Relaxed surfaces of Zr2Co2GeTe (R3m)

Miller indices refer to the conventional cell with roughly a = 4.2 Å, c = 20.8 Å. A slab's termination, or an adsorbate's site, needn't be the most stable one. Unless it was free, the lattice is the bulk crystal's, which may come from another functional.

A (0001) slab (4 Co, 2 Ge, 2 Te and 4 Zr atoms), relaxed in r2SCAN with the first 6 atoms held:
12
Lattice="4.1971 0 0 -2.0985 3.6348 0 0 0 26.9615" pbc="T T F"
Ge 2.099 1.212 10.967
Co 0 2.423 11.801
Zr 0 0 12.553
Te 0 2.423 14.408
Co 0 0 15.301
Zr 2.099 1.212 16.28
Te 0 0 7.556
Co 2.099 1.212 8.407
Zr 0 2.423 9.346
Ge 0 0 17.911
Co 2.099 1.212 18.682
Zr 0 2.423 19.472

A (11-20) slab (10 Co, 5 Ge, 5 Te and 10 Zr atoms), relaxed in r2SCAN:
30
Lattice="7.2695 0 0 2.4232 6.9081 0 0 0 23.3941" pbc="T T F"
Te 2.413 1.873 7.392
Zr 7.217 0.01 7.531
Zr 4.85 3.684 7.542
Ge 7.18 5.244 7.557
Co 4.839 6.137 7.639
Co 7.241 2.763 7.685
Zr 3.628 0.033 9.572
Te 6.055 1.856 9.623
Co 3.688 2.79 9.582
Zr 8.506 3.724 9.592
Ge 3.641 5.33 9.583
Co 8.536 6.208 9.565
Zr 0.031 0.013 11.697
Te 2.439 1.877 11.697
Co 7.278 2.748 11.697
Zr 4.869 3.755 11.697
Ge 7.287 5.336 11.697
Co 4.86 6.181 11.697
Zr 3.628 0.033 13.822
Te 6.055 1.856 13.771
Co 3.688 2.79 13.813
Zr 8.506 3.724 13.802
Ge 3.641 5.33 13.811
Co 8.536 6.208 13.829
Co 7.241 2.763 15.709
Ge 7.18 5.244 15.837
Co 4.839 6.137 15.755
Zr 7.217 0.01 15.864
Zr 4.85 3.684 15.852
Te 2.413 1.873 16.002

A (01-15) slab (10 Co, 5 Ge, 5 Te and 10 Zr atoms), relaxed in r2SCAN with the first 11 atoms held:
30
Lattice="4.1971 0 0 2.0985 9.1881 0 0 0 27.8941" pbc="T T F"
Co 2.099 7.43 11.834
Ge 4.197 6.004 12.196
Zr 4.197 3.207 12.966
Co 2.099 1.672 13.231
Te 4.197 0.202 13.554
Zr 2.099 6.398 14.153
Co 4.197 5.034 14.567
Ge 2.099 3.608 14.928
Zr 2.099 0.811 15.698
Co 2.099 8.464 15.964
Te 4.197 6.994 16.286
Zr 4.197 8.021 7.607
Te 4.197 4.971 7.947
Co 2.099 6.6 7.946
Zr 4.197 2.038 8.68
Co 2.099 0.663 9.131
Ge 2.099 8.459 9.496
Zr 2.099 5.627 10.192
Co 4.197 4.02 10.475
Te 2.098 2.617 10.811
Zr 4.197 8.796 11.445
Zr 4.197 4.031 16.944
Co 2.099 2.606 17.338
Ge 4.197 1.219 17.663
Zr 2.099 7.58 18.392
Co 4.197 6.136 18.668
Te 2.099 4.638 19.161
Zr 2.099 1.707 19.594
Co 4.197 0.183 19.912
Ge 4.197 8.178 20.158

A (01-12) slab (10 Co, 5 Ge, 5 Te and 10 Zr atoms), relaxed in r2SCAN with the first 14 atoms held:
30
Lattice="4.1971 0 0 0 7.3208 0 0 0 30.481" pbc="T T F"
Co 2.099 1.395 11.839
Co 0 5.012 11.824
Te 0 0.152 12.687
Ge 2.099 3.824 12.691
Zr 2.099 1.517 14.45
Zr 0 4.92 14.36
Co 0 0.192 15.269
Co 2.099 3.809 15.254
Ge 0 2.621 16.121
Te 2.099 6.27 16.117
Zr 2.099 3.717 17.79
Zr 0 0.314 17.88
Co 0 2.606 18.684
Co 2.099 6.31 18.699
Zr 0 0.04 7.531
Zr 2.099 3.873 7.623
Co 0 2.594 8.428
Co 2.099 6.228 8.377
Te 2.099 1.357 9.25
Ge 0 5.021 9.221
Zr 2.099 6.118 10.919
Zr 0 2.72 11.022
Te 0 5.071 19.517
Ge 2.099 1.411 19.569
Zr 0 2.589 21.255
Zr 2.099 6.36 21.293
Co 2.099 1.369 22.129
Co 0 5.143 22.086
Ge 0 0.209 22.653
Te 2.099 3.866 23.007
